Relaxed structures: amorphous Ge39Se42.1S18.9

A learned potential made each cell by melting and quenching, and set its density. DFT then relaxed only the atoms.

A cell of the glass (Ge31S15Se33), relaxed in r2SCAN-D3:
79
Lattice="13.0607 0 0 0 13.0607 0 0 0 13.0607" pbc="T T T"
Se 9.264 7.207 0.007
Ge 4.012 1.334 0.436
Se 12.494 4.454 0.42
Ge 7.37 8.397 0.596
Se 5.473 7.035 0.999
Ge 9.356 11.453 0.98
Se 1.951 2.114 1.307
Se 8.371 0.55 1.356
Ge 12.331 9.312 1.373
Se 4.378 12.251 1.48
Se 5.587 2.628 1.579
Se 1.652 9.195 1.644
Se 11.665 11.574 1.642
Se 7.946 10.013 2.248
Se 11.729 1.925 2.487
Ge 2.02 12.806 2.492
Se 11.116 7.916 2.865
Se 3.166 5.681 3.053
Ge 5.696 0.696 3.159
Ge 9.649 1.204 3.263
Ge 5.173 6.979 3.319
Ge 0.237 6.436 3.401
Se 8.552 3.049 4.314
Se 7.288 6.741 4.392
Se 3.253 0.635 4.473
Se 4.456 8.951 4.471
S 9.499 12.421 4.55
Ge 12.147 2.852 4.824
S 0.729 8.318 4.937
Ge 1.607 2.371 4.964
Ge 3.007 4.403 5.027
S 12.38 5.118 5.047
Ge 11.591 9.264 5.012
S 12.987 12.559 5.578
Se 5.241 4.013 5.705
Ge 6.244 8.275 5.87
Se 10.229 7.563 6.313
S 7.331 10.156 6.285
Ge 10.864 12.728 6.255
Ge 8.484 2.359 6.584
Ge 2.147 8.36 6.849
Se 2.266 5.625 7.071
S 7.089 0.824 7.205
S 10.53 1.635 7.296
Ge 9.12 9.332 7.34
Se 1.857 2.189 7.393
Ge 1.148 13.026 7.441
Ge 4.611 5.315 7.569
Se 2.852 11.356 7.565
S 8.239 4.242 7.745
Se 5.718 7.364 8.007
Se 10.49 11.153 7.974
Se 0.335 8.667 8.64
Ge 8.491 0.296 9.039
Ge 12.332 3.586 9.093
Ge 1.414 10.598 9.35
Se 4.649 3.845 9.403
S 8.687 8.61 9.402
S 6.567 11.838 9.545
Se 0.097 12.61 9.522
Ge 6.999 3.801 9.61
Se 11.731 5.965 10.239
S 10.906 2.506 10.63
Ge 7.809 10.274 10.598
Se 1.418 3.343 10.686
S 7.586 5.624 10.688
S 7.613 2.013 10.813
Se 4.041 0.986 11.19
S 2.469 10.487 11.328
Ge 6.313 0.115 11.601
Ge 0.569 5.362 11.579
Se 2.449 6.747 11.676
Se 9.69 11.231 11.701
Ge 10.521 4.389 11.781
Se 6.116 9.449 11.943
S 12.294 8.674 12.267
Ge 1.455 8.794 12.367
Ge 0.035 2.076 12.531
Ge 8.213 4.948 12.814

A cell of the glass (Ge31S15Se34), relaxed in r2SCAN-D3:
80
Lattice="13.1215 0 0 0 13.1215 0 0 0 13.1215" pbc="T T T"
Se 1.726 1.396 0.305
Ge 4.399 10.957 0.27
Se 6.454 9.821 0.387
Se 10.368 5.442 0.454
Se 2.593 9.674 0.955
Ge 8.546 7.317 1.315
Se 4.124 6.517 1.352
Se 8.546 2.049 1.665
Ge 2.28 5.041 1.663
Se 4.344 12.793 1.696
Se 0.152 6.68 2.074
Ge 9.235 4.243 2.275
S 12.603 10.041 2.3
Ge 2.18 11.685 2.273
Ge 12.803 12.381 2.357
Se 12.819 2.866 2.573
S 7.59 5.621 2.646
Se 9.165 11.928 2.769
S 3.275 1.907 3.498
Ge 8.72 0.934 3.76
Ge 11.017 3.627 3.916
Se 6.535 9.295 3.956
Ge 1.405 2.767 4.246
Ge 0.278 6.166 4.288
Se 10.136 8.373 4.38
Ge 12.133 9.647 4.391
Ge 8.678 10.251 4.399
S 2.455 10.952 4.399
Se 2.295 4.965 4.593
Ge 4.54 11.809 4.789
S 6.763 0.889 4.876
Se 10.296 1.816 5.279
Se 0.789 8.278 5.423
Ge 3.452 0.953 5.621
Se 11.637 5.206 5.559
Se 12.275 11.557 5.771
Se 7.843 4.444 5.978
Se 1.09 1.511 6.189
Se 4.535 6.858 6.214
Ge 5.941 8.761 6.222
Ge 6.713 2.426 6.514
Se 8.663 11.225 6.566
Se 4.443 2.707 7.011
Ge 6.454 5.901 7.22
Se 4.685 10.605 7.162
Se 7.758 7.856 7.425
Ge 10.834 10.759 7.505
Ge 0.28 8.316 7.908
Se 11.061 8.488 8.197
S 1.041 6.306 8.42
Ge 6.606 11.759 8.419
Se 7.918 1.641 8.452
S 1.321 10.04 8.706
S 5.921 4.917 9.149
Se 10.725 12.295 9.287
Ge 7.792 3.733 9.531
Se 9.656 5.235 9.619
Ge 0.244 3.427 9.875
S 6.557 9.996 9.894
Se 1.082 0.695 9.987
Ge 5.73 0.142 10.358
Ge 1.748 6.67 10.59
Se 3.835 7.677 10.781
S 4.616 2.036 11.106
Ge 0.906 9.988 11.059
Ge 11.467 10.791 11.091
S 3.921 11.776 11.253
S 11.666 2.738 11.397
Ge 2.935 0.719 11.54
S 0.108 7.842 11.5
Se 1.714 4.528 11.6
S 7.682 3.275 11.724
Ge 7.693 10.715 11.655
Ge 8.71 5.244 11.821
Se 7.694 13.048 11.807
S 9.658 9.669 11.931
Ge 12.926 1.099 12.03
Ge 4.753 5.734 12.2
Se 7.213 7.005 12.192
Se 11.624 12.526 13.039

A cell of the glass (Ge31S15Se33), relaxed in r2SCAN-D3:
79
Lattice="13.0607 0 0 0 13.0607 0 0 0 13.0607" pbc="T T T"
Se 6.453 6.248 0.003
S 1.297 11.562 0.067
Se 2.612 2.498 0.324
Ge 5.271 8.293 0.389
Ge 10.955 12.239 0.355
Ge 0.718 6.077 0.661
Ge 8.121 0.505 0.849
Ge 9.727 4.816 1.14
Se 12.141 4.126 1.197
Ge 2.505 10.193 1.368
Se 8.511 11.282 1.564
S 4.349 11.335 1.943
Se 9.494 7.352 2.191
Ge 7.133 6.784 2.256
Se 11.823 0.372 2.476
S 8.108 1.963 2.507
Ge 2.765 3.371 2.492
S 5.803 8.542 2.561
Se 3.37 5.683 2.72
Se 1.423 9.534 3.304
Ge 10.053 1.428 3.54
S 4.591 2.491 3.474
Ge 12.522 4.126 3.545
Se 11.353 10.092 3.783
S 13.022 6.285 3.889
Ge 9.256 11.191 3.89
S 1.183 2.782 3.982
Se 7.185 5.244 4.048
Ge 4.903 4.596 4.143
Ge 10.005 8.267 4.486
Se 10.599 3.446 4.73
Ge 3.065 8.631 5.007
Se 8.023 9.494 5.046
Se 9.302 13.054 5.292
Ge 1.89 12.321 5.398
Ge 5.231 12.446 5.892
Ge 12.902 6.619 6.099
S 6.98 2.288 6.171
S 3.496 10.702 6.203
Se 4.135 4.905 6.424
Se 10.543 7.068 6.44
Ge 5.786 7.248 6.619
Se 1.127 8.488 6.648
Se 3.377 0.923 6.803
Se 0.434 4.543 7.107
Ge 6.092 3.905 7.403
S 7.517 5.619 7.466
Se 0.362 12.514 7.48
S 10.485 10.875 7.951
Se 6.273 12.149 8.145
Ge 7.19 1.231 8.192
Ge 8.325 9.836 8.606
Se 9.469 1.468 8.749
Ge 2.397 12.807 8.666
Se 5.382 8.142 8.798
Ge 12.633 10.54 9.158
Ge 0.768 5.108 9.38
Se 5.854 2.811 9.452
Se 9.219 7.679 9.565
Se 2.967 10.673 9.563
Ge 10.078 12.394 9.591
Ge 6.975 6.47 9.721
S 12.819 7.051 9.701
Se 2.99 5.162 10.3
S 2.558 0.857 10.611
Se 12.169 12.64 10.599
Se 12.986 3.358 10.726
Se 8.494 11.197 10.823
Ge 2.911 11.929 11.586
Ge 12.231 6.884 11.879
Se 10.066 5.706 11.954
Ge 9.245 8.362 11.995
Ge 1.637 4.337 12.141
Se 11.595 9.139 12.127
S 6.177 9.9 12.195
S 9.761 1.033 12.569
Se 6.069 0.713 12.733
Se 2.977 8.383 12.884
Ge 4.996 11.688 12.899

A cell of the glass (Ge31S15Se34), relaxed in r2SCAN-D3:
80
Lattice="13.1215 0 0 0 13.1215 0 0 0 13.1215" pbc="T T T"
Se 6.738 2.61 0.141
Ge 1.924 10.62 0.254
Ge 0.135 3.209 0.583
Se 5.559 7.988 0.67
Se 2.644 3.09 0.8
S 10.247 11.567 0.849
Ge 11.434 0.255 1.371
Se 9.941 2.079 1.732
Se 6.908 6.297 1.667
Se 6.951 12.214 2.161
Se 2.376 6.317 2.269
Ge 3.815 8.122 2.352
Se 2.897 10.285 2.466
S 10.862 6.305 2.626
Ge 9.008 11.203 2.674
S 8.701 9.022 2.778
S 12.382 9.517 2.989
S 12.935 13.073 2.98
Se 3.943 0.361 3.379
Se 5.035 3.937 3.566
Ge 10.656 8.241 3.659
Se 1.326 3.244 4.051
Ge 10.672 4.504 4.078
Ge 6.221 0.01 4.206
Ge 12.222 11.357 4.25
Se 4.931 7.832 4.455
Ge 3.474 2.389 4.583
Ge 3.1 5.91 4.613
Se 9.909 12.005 4.743
S 7.683 1.636 4.812
Se 8.282 5.391 5.012
Ge 6.673 3.565 5.219
Se 1.218 7.632 5.609
S 5.961 11.726 5.845
Se 11.899 5.368 5.993
Se 10.552 8.287 5.99
Ge 8.628 9.851 6.028
Ge 3.658 12.358 5.954
Se 0.446 11.367 6.108
Ge 0.14 3.482 6.201
Ge 3.354 8.824 6.299
Se 11.694 1.782 6.537
Se 3.937 1.693 6.735
Se 6.039 4.027 7.448
Ge 7.824 5.605 7.387
Ge 1.692 6.381 7.562
S 1.721 4.129 7.66
S 3.794 6.994 7.788
Se 7.019 7.797 7.848
Ge 12.196 12.815 7.757
Se 9.326 10.883 8.281
S 9.546 4.911 8.643
Se 0.916 0.861 8.899
Se 3.781 11.58 9.025
Se 0.05 7.165 9.1
Ge 8.327 9.136 9.388
Se 7.023 0.468 9.796
Ge 2.788 9.241 10.026
Se 3.979 2.663 10.142
Se 0.473 10.399 10.166
Ge 1.779 12.453 10.43
Ge 8.928 5.918 10.504
Ge 5.663 11.73 10.499
S 9.785 7.955 10.64
S 6.704 5.812 10.923
Se 6.758 9.733 11.084
Se 0.368 3.937 11.184
Ge 0.807 6.391 11.178
Ge 5.617 1.535 11.372
Se 3.178 6.202 11.431
Ge 2.721 3.903 11.753
S 3.601 9.674 12.167
S 4.891 12.78 12.397
Ge 9.339 2.06 12.491
Se 9.717 4.785 12.503
Ge 12.75 9.811 12.534
Se 12.642 0.88 12.566
S 12.812 7.439 12.71
Ge 2.31 13.105 12.818
Ge 7.29 4.966 12.896

A cell of the glass (Ge31S15Se33), relaxed in r2SCAN-D3:
79
Lattice="13.0607 0 0 0 13.0607 0 0 0 13.0607" pbc="T T T"
Se 7.815 0.195 0.428
Ge 6.579 2.2 0.513
Se 7.835 4.24 0.477
Se 2.16 2.414 0.56
Se 7.134 10.161 0.607
Se 11.811 4.183 0.978
Ge 4.177 5.704 1.08
Ge 10.851 10.003 1.145
Se 12.468 11.976 1.561
Se 1.782 6.258 1.76
Ge 3.419 0.806 1.971
Ge 9.705 4.035 1.955
Se 5.341 2.218 2.493
Se 5.042 7.698 2.781
Ge 5.744 10.177 2.78
S 2.379 10.108 2.929
Se 9.376 1.942 3.034
Se 11.917 8.626 3.043
Ge 2.68 7.922 3.144
Se 9.426 6.045 3.199
Ge 0.164 10.522 3.194
Se 7.923 9.753 3.945
Se 0.116 1.891 4.202
Ge 11.396 5.687 4.605
Ge 1.305 4.976 4.769
Ge 10.841 2.113 4.861
Se 3.839 3.923 4.908
Se 3.266 0.035 5.293
S 2.25 7.235 5.308
S 12.818 11.303 5.317
Ge 4.533 6.305 5.531
Ge 0.902 0.112 5.581
S 6.595 12.941 5.641
Ge 7.063 10.771 5.842
Se 10.19 0.323 6.238
Se 10.435 4.005 6.174
S 5.068 9.866 6.293
Se 11.409 7.562 6.442
Se 7.231 3.25 6.569
S 7.69 6.806 6.779
Ge 8.006 1.024 6.984
Ge 4.757 3.206 7.118
Ge 3.781 11.54 7.086
Se 0.831 4.367 7.17
Se 8.826 10.431 7.484
Ge 9.321 8.046 7.693
S 2.176 10.172 7.771
S 4.432 5.497 7.902
Se 0.696 0.682 7.961
Ge 12.673 6.147 8.124
Ge 6.347 6.52 8.548
S 12.007 10.272 8.82
Ge 0.785 11.492 8.883
Se 4.512 12.621 9.048
Ge 3.143 1.567 9.055
Se 7.907 0.388 9.238
Ge 11.717 3.03 9.382
S 11.038 5.343 9.465
Se 5.623 8.581 9.519
Se 0.989 7.209 9.626
Ge 10.371 0.308 9.756
Se 9.565 8.154 9.995
Ge 8.166 10.229 10.078
Se 7.101 5.367 10.432
Se 0.591 3.439 10.96
S 10.225 2.32 11.112
Ge 11.933 10.545 11.061
Se 0.823 11.954 11.193
Ge 12.68 5.884 11.305
S 10.006 11.648 11.449
Ge 5.915 7.193 11.469
S 5.445 2.517 11.659
Ge 3.457 1.473 11.84
Ge 6.289 12.023 12.018
S 3.873 6.958 12.204
S 12.097 8.879 12.437
Ge 12.19 2.078 12.64
Se 7.61 7.929 12.98
Se 3.913 12.418 13.019

A cell of the glass (Ge31S15Se34), relaxed in r2SCAN-D3:
80
Lattice="13.1215 0 0 0 13.1215 0 0 0 13.1215" pbc="T T T"
S 0.139 0.732 0.118
Se 1.84 4.086 0.067
Ge 12.944 2.906 0.156
S 9.547 0.948 0.295
Se 8.121 4.323 0.379
Se 11.403 10.672 0.449
Ge 10.426 4.674 0.513
Ge 4.637 10.285 0.545
Se 11.186 6.846 0.969
Se 2.386 11.628 1.222
Se 7.423 7.979 1.561
Ge 3.458 0.597 1.897
Se 11.686 3.404 2.252
Se 7.831 11.607 2.264
Ge 10.159 1.443 2.37
Ge 10.077 11.065 2.43
Ge 9.44 7.384 2.536
Ge 7.583 4.163 2.712
Se 5.296 4.375 2.759
Se 4.589 9.219 2.938
S 2.22 2.021 2.96
S 0.846 9.024 2.981
Se 5.262 0.369 3.338
Ge 2.554 10.424 3.319
Se 11.323 12.859 3.497
Ge 7.15 9.566 3.6
Se 8.338 2.087 3.654
Se 10.356 9.174 3.874
Se 9.102 5.546 3.982
Ge 4.203 2.516 4.274
Se 12.462 6.162 4.521
Ge 0.689 8.002 4.952
Se 2.12 11.62 5.247
Se 2.862 7.241 5.625
Ge 4.554 12.018 5.705
Se 7.615 12.523 5.849
Ge 1.628 4.711 6.209
Ge 9.943 11.754 6.311
Se 12.675 9.253 6.642
S 10.746 3.992 6.724
Ge 11.405 6.438 6.826
S 0.752 2.209 6.942
S 7.249 2.975 6.865
Se 5.369 9.796 6.899
S 10.39 0.702 7.359
Ge 8.196 0.999 7.439
Ge 3.395 8.762 7.413
Se 4.425 0.663 7.471
S 8.101 6.474 7.499
Ge 8.737 4.339 7.72
Se 3.656 4.28 7.813
Ge 2.688 2.081 8.077
Se 0.33 5.683 8.138
Ge 1.275 9.844 8.169
Se 1.011 12.145 8.289
Ge 12.347 3.365 8.503
Se 9.314 10.351 8.521
Se 4.202 7.462 9.331
Se 7.515 0.623 9.673
Ge 8.779 6.556 9.658
Ge 6.918 9.893 9.678
S 8.794 4.312 9.945
Ge 2.833 5.333 9.99
Ge 9.158 12.094 10.095
S 1.988 1.687 10.284
Se 10.777 7.503 10.288
Se 0.866 9.038 10.398
Se 4.077 11.179 10.511
S 11.221 12.906 10.519
Ge 1.678 12.199 10.675
S 7.304 7.663 10.918
Ge 3.187 9.055 10.911
Se 4.827 4.266 11.115
Se 8.017 11.003 11.843
Ge 3.325 2.707 11.901
S 11.494 3.826 11.869
Ge 9.249 8.6 12.156
Ge 11.285 12.885 12.715
Se 4.622 1.123 13.016
S 3.507 8.354 12.954
